Relaxed surfaces of Ni5GeAs (P63cm)

Miller indices refer to the conventional cell with roughly a = 6.8 Å, c = 12.4 Å. A slab's termination, or an adsorbate's site, needn't be the most stable one. Unless it was free, the lattice is the bulk crystal's, which may come from another functional.

A (10-12) slab with H added as an adsorbate (As18Ge18HNi90), relaxed in r2SCAN with the first 64 atoms held:
127
Lattice="6.7266 0 0 0 17.0293 0 0 0 25.9794" pbc="T T F"
Ge 2.126 5.666 5.788
Ge 1.237 14.18 5.788
As 3.201 1.755 6.075
As 0.163 10.269 6.075
Ni 5.021 0.414 6.179
Ni 0.914 7.65 6.226
Ni 5.069 8.928 6.179
Ni 2.45 16.165 6.226
Ni 5.29 2.856 6.335
Ni 4.8 11.371 6.335
Ni 6.719 4.916 6.444
Ni 3.371 13.431 6.444
Ni 1.081 1.183 6.717
Ni 2.282 9.697 6.717
Ni 3.308 7.447 6.813
Ni 0.056 15.961 6.813
Ni 4.128 5.031 6.871
Ni 5.961 13.546 6.871
Ni 2.126 3.605 7.029
Ni 1.237 12.119 7.029
Ge 5.613 6.859 7.061
Ge 4.477 15.373 7.061
As 0.086 3.154 7.988
As 3.277 11.669 7.988
Ni 3.408 0.358 8.095
Ni 1.523 6.028 8.095
Ni 6.682 8.873 8.095
Ni 1.841 14.543 8.095
Ni 5.946 1.032 8.248
Ni 4.144 9.546 8.248
Ni 4.026 2.779 8.371
Ni 6.064 11.293 8.371
Ge 2.177 8.234 8.683
Ge 1.186 16.748 8.683
Ni 5.777 5.074 8.763
Ni 4.313 13.589 8.763
Ni 1.746 1.978 9.15
As 3.373 4.845 9.105
Ni 1.617 10.493 9.15
As 6.716 13.36 9.105
Ni 4.609 7.265 9.242
Ni 5.481 15.779 9.242
Ge 4.505 1.047 10.045
Ni 1.271 4.326 9.989
Ge 5.585 9.562 10.045
Ni 2.092 12.84 9.989
Ni 5.859 2.987 10.286
Ni 4.231 11.502 10.286
Ni 2.321 6.574 10.372
Ni 1.042 15.089 10.372
As 0 6.2 10.536
As 3.363 14.715 10.536
Ni 0 0.374 10.677
Ni 3.363 8.889 10.677
Ni 2.491 0.226 10.815
Ni 3.363 3.045 10.834
Ni 0.872 8.741 10.815
Ni 0 11.559 10.834
Ni 4.634 5.299 11.026
Ni 5.455 13.813 11.026
Ge 1.111 2.364 11.448
Ge 2.252 10.878 11.448
Ni 5.448 7.81 11.689
Ni 4.642 16.324 11.689
Ni 0.007 4.392 12.242
Ni 2.496 4.908 12.32
As 3.383 7.096 12.35
Ni 3.368 12.897 12.253
Ni 0.868 13.434 12.328
As 6.702 15.609 12.341
Ni 5.43 1.678 12.421
Ni 4.644 10.211 12.408
Ni 0.881 6.824 12.609
Ni 2.5 15.335 12.609
Ge 4.504 3.733 12.86
Ge 5.618 12.244 12.88
Ni 1.02 0.527 12.988
Ni 2.34 9.051 12.985
As 3.351 0.374 13.33
As 0.016 8.88 13.324
Ni 2.367 2.646 13.357
Ni 1.091 11.218 13.41
Ni 5.115 5.951 13.505
Ni 5.002 14.457 13.535
Ni 4.653 8.308 14.201
Ni 5.418 16.825 14.214
Ge 1.182 5.059 14.268
Ge 2.192 13.553 14.274
Ni 0.794 15.468 14.535
Ni 2.55 6.994 14.573
As 6.702 1.703 14.69
As 3.399 10.208 14.713
Ni 5.78 10.536 14.705
Ni 4.303 2.054 14.77
Ni 5.971 3.956 14.813
Ni 4.147 12.462 14.824
Ni 3.444 4.462 14.852
Ni 6.663 12.917 14.944
Ni 0.057 7.095 14.971
Ni 3.283 15.595 14.981
Ni 2.103 0.798 15.25
Ni 1.274 9.313 15.234
Ni 1.511 3.213 15.742
Ni 1.943 11.733 15.806
Ge 4.506 6.422 15.869
Ge 5.59 14.953 15.892
Ni 3.388 8.438 16.415
Ni 6.704 16.968 16.368
Ni 4.269 0.211 16.536
Ni 1.987 5.57 16.568
Ni 5.854 8.768 16.59
Ni 1.423 14.133 16.56
Ni 5.88 2.177 16.805
As 6.597 11.052 16.828
As 3.5 2.407 16.949
Ni 4.692 4.35 16.936
Ni 4.174 10.717 16.892
Ni 5.348 12.932 17.002
Ge 1.268 7.757 17.088
Ge 2.063 16.341 17.146
Ni 6.339 6.198 17.242
Ni 3.754 14.822 17.284
Ni 1.435 1.561 17.52
H 4.429 9.15 17.487
Ni 1.792 10.006 17.509
As 0.276 4.058 17.572
As 3.11 12.674 17.615

A (10-12) slab with H added as an adsorbate (As18Ge18HNi90), relaxed in r2SCAN with the first 62 atoms held:
127
Lattice="6.7266 0 0 0 17.0293 0 0 0 25.9794" pbc="T T F"
As 0.225 4.125 5.848
As 3.138 12.639 5.848
Ni 1.478 1.52 5.931
Ni 1.885 10.034 5.931
Ni 6.31 6.266 6.204
Ni 3.78 14.781 6.204
Ge 1.27 7.804 6.336
Ge 2.094 16.319 6.336
Ni 4.69 4.383 6.503
Ni 5.4 12.898 6.503
As 3.511 2.426 6.581
As 6.579 10.941 6.581
Ni 5.894 2.202 6.664
Ni 4.196 10.717 6.664
Ni 4.281 0.222 6.945
Ni 1.953 5.624 6.906
Ni 5.809 8.736 6.945
Ni 1.41 14.138 6.906
Ni 3.37 8.46 7.093
Ni 6.72 16.975 7.093
Ni 1.461 3.242 7.616
Ge 4.475 6.433 7.599
Ni 1.903 11.756 7.616
Ge 5.614 14.948 7.599
Ni 2.113 0.811 8.208
Ni 1.25 9.326 8.208
Ni 0.039 7.06 8.485
Ni 3.324 15.575 8.485
Ni 5.951 3.975 8.648
Ni 3.426 4.445 8.574
Ni 4.139 12.489 8.648
Ni 6.664 12.96 8.574
As 6.711 1.72 8.772
Ni 4.288 2.051 8.784
As 3.379 10.235 8.772
Ni 5.802 10.566 8.784
Ni 2.533 6.98 8.932
Ni 0.83 15.495 8.932
Ge 1.178 5.045 9.19
Ni 4.634 8.311 9.242
Ge 2.185 13.56 9.19
Ni 5.455 16.826 9.242
Ni 2.118 2.736 9.989
Ni 5.098 5.945 10.041
Ni 1.245 11.25 9.989
Ni 4.991 14.46 10.041
As 3.363 0.343 10.111
As 0 8.857 10.111
Ni 1.042 0.53 10.474
Ni 2.321 9.045 10.474
Ge 4.474 3.717 10.589
Ge 5.616 12.231 10.589
Ni 0.821 6.805 10.848
Ni 2.542 15.32 10.848
Ni 5.481 1.702 11.091
Ni 2.496 4.917 11.137
As 3.363 7.11 11.134
Ni 4.609 10.217 11.091
Ni 0.868 13.431 11.137
As 0 15.625 11.134
Ni 0 4.373 11.229
Ni 3.363 12.888 11.229
Ni 5.46 7.785 11.8
Ni 4.635 16.293 11.795
Ge 2.268 10.878 12.047
Ge 1.099 2.358 12.064
Ni 4.612 5.292 12.466
Ni 5.454 13.787 12.475
Ni 2.477 0.258 12.64
Ni 3.318 3.057 12.64
Ni 0.885 8.805 12.607
Ni 0.004 11.547 12.616
Ni 6.724 0.333 12.783
Ni 3.382 8.862 12.761
As 6.716 6.173 12.945
As 3.361 14.686 12.926
Ni 2.318 6.548 13.099
Ni 1.056 15.077 13.072
Ni 5.85 3.009 13.23
Ge 4.513 1.094 13.295
Ni 4.2 11.502 13.301
Ge 5.584 9.586 13.358
Ni 2.058 12.832 13.441
Ni 1.258 4.31 13.539
Ni 4.624 7.267 14.317
Ni 1.633 10.517 14.328
Ni 5.483 15.692 14.305
Ni 1.681 1.932 14.374
As 3.328 4.853 14.394
As 6.688 13.342 14.372
Ni 5.675 5.048 14.715
Ge 2.217 8.286 14.724
Ni 4.239 13.575 14.747
Ge 1.183 16.709 14.807
Ni 5.933 0.976 15.126
Ni 4.009 2.747 15.079
Ni 6.122 11.247 15.096
Ni 3.464 0.271 15.195
Ni 4.164 9.589 15.19
Ni 1.051 6.352 15.279
Ni 6.682 8.805 15.311
Ni 1.776 14.492 15.393
As 6.678 3.134 15.478
As 3.224 11.668 15.588
Ni 2.039 3.713 16.223
Ge 4.407 15.386 16.447
Ge 5.561 6.867 16.499
Ni 4.088 5.028 16.63
Ni 3.236 7.461 16.614
Ni 1.183 12.117 16.569
Ni 5.955 13.616 16.575
Ni 2.29 9.711 16.732
Ni 6.714 16.007 16.664
Ni 0.719 1.35 16.987
Ni 6.639 4.892 17.016
As 3.028 1.753 17.134
Ni 4.901 11.454 17.118
Ni 3.33 13.448 17.079
Ni 2.368 16.33 17.129
Ni 5.209 2.854 17.21
Ni 4.923 0.467 17.264
Ni 0.853 7.753 17.344
Ni 5.008 8.96 17.266
As 0.164 10.189 17.41
Ge 2.021 5.707 17.534
Ge 1.213 14.267 17.7
H 6.034 1.533 17.951

A (10-12) slab with N added as an adsorbate (As18Ge18NNi90), relaxed in r2SCAN with the first 62 atoms held:
127
Lattice="6.7266 0 0 0 17.0293 0 0 0 25.9794" pbc="T T F"
As 0.225 4.125 5.848
As 3.138 12.639 5.848
Ni 1.478 1.52 5.931
Ni 1.885 10.034 5.931
Ni 6.31 6.266 6.204
Ni 3.78 14.781 6.204
Ge 1.27 7.804 6.336
Ge 2.094 16.319 6.336
Ni 4.69 4.383 6.503
Ni 5.4 12.898 6.503
As 3.511 2.426 6.581
As 6.579 10.941 6.581
Ni 5.894 2.202 6.664
Ni 4.196 10.717 6.664
Ni 4.281 0.222 6.945
Ni 1.953 5.624 6.906
Ni 5.809 8.736 6.945
Ni 1.41 14.138 6.906
Ni 3.37 8.46 7.093
Ni 6.72 16.975 7.093
Ni 1.461 3.242 7.616
Ge 4.475 6.433 7.599
Ni 1.903 11.756 7.616
Ge 5.614 14.948 7.599
Ni 2.113 0.811 8.208
Ni 1.25 9.326 8.208
Ni 0.039 7.06 8.485
Ni 3.324 15.575 8.485
Ni 5.951 3.975 8.648
Ni 3.426 4.445 8.574
Ni 4.139 12.489 8.648
Ni 6.664 12.96 8.574
As 6.711 1.72 8.772
Ni 4.288 2.051 8.784
As 3.379 10.235 8.772
Ni 5.802 10.566 8.784
Ni 2.533 6.98 8.932
Ni 0.83 15.495 8.932
Ge 1.178 5.045 9.19
Ni 4.634 8.311 9.242
Ge 2.185 13.56 9.19
Ni 5.455 16.826 9.242
Ni 2.118 2.736 9.989
Ni 5.098 5.945 10.041
Ni 1.245 11.25 9.989
Ni 4.991 14.46 10.041
As 3.363 0.343 10.111
As 0 8.857 10.111
Ni 1.042 0.53 10.474
Ni 2.321 9.045 10.474
Ge 4.474 3.717 10.589
Ge 5.616 12.231 10.589
Ni 0.821 6.805 10.848
Ni 2.542 15.32 10.848
Ni 5.481 1.702 11.091
Ni 2.496 4.917 11.137
As 3.363 7.11 11.134
Ni 4.609 10.217 11.091
Ni 0.868 13.431 11.137
As 0 15.625 11.134
Ni 0 4.373 11.229
Ni 3.363 12.888 11.229
Ni 4.651 16.346 11.737
Ni 5.456 7.793 11.781
Ge 2.272 10.872 12.045
Ge 1.114 2.332 12.052
Ni 4.624 5.3 12.45
Ni 5.413 13.818 12.469
Ni 3.347 3.043 12.638
Ni 0.887 8.741 12.641
Ni 0.002 11.532 12.608
Ni 2.509 0.078 12.799
Ni 3.385 8.862 12.765
Ni 0.01 0.345 12.859
As 3.315 14.734 12.944
As 6.719 6.201 12.955
Ni 2.341 6.537 13.103
Ni 0.948 15.033 13.122
Ni 5.836 3.006 13.166
Ni 4.201 11.488 13.314
Ge 4.517 1.068 13.403
Ge 5.593 9.575 13.363
Ni 2.064 12.833 13.43
Ni 1.263 4.307 13.479
Ni 5.161 15.845 14.197
Ni 1.72 1.912 14.32
Ni 4.698 7.292 14.3
Ni 1.648 10.483 14.313
As 6.607 13.237 14.326
As 3.343 4.853 14.374
Ni 5.638 5.053 14.713
Ge 2.239 8.251 14.731
Ni 4.212 13.568 14.737
Ge 1.248 16.605 14.866
Ni 4.176 2.798 15.097
Ni 6.158 11.164 15.137
Ni 4.168 9.577 15.196
As 6.723 3.155 15.326
Ni 1.062 6.301 15.276
Ni 6.699 8.736 15.305
Ni 3.417 0.446 15.424
Ni 6.031 0.904 15.352
Ni 1.555 14.318 15.456
As 3.189 11.647 15.591
Ni 2.052 3.779 16.054
Ge 4.469 15.309 16.405
Ge 5.547 6.742 16.526
Ni 3.247 7.335 16.587
Ni 5.956 13.512 16.582
Ni 2.296 9.612 16.731
Ni 1.18 11.989 16.678
Ni 1.348 1.167 16.842
Ni 4.136 4.816 16.796
Ni 6.686 16.04 16.9
Ni 6.683 4.797 16.996
Ni 4.864 11.351 17.107
Ni 3.314 13.404 17.069
Ni 2.409 15.975 17.088
Ni 5.004 8.849 17.243
N 6.345 0.795 17.338
As 3.359 2.29 17.293
Ni 5.684 2.534 17.272
Ni 0.84 7.666 17.345
As 0.152 10.071 17.437
Ni 4.617 0.338 17.478
Ge 2.034 5.647 17.569
Ge 1.165 14.104 17.793
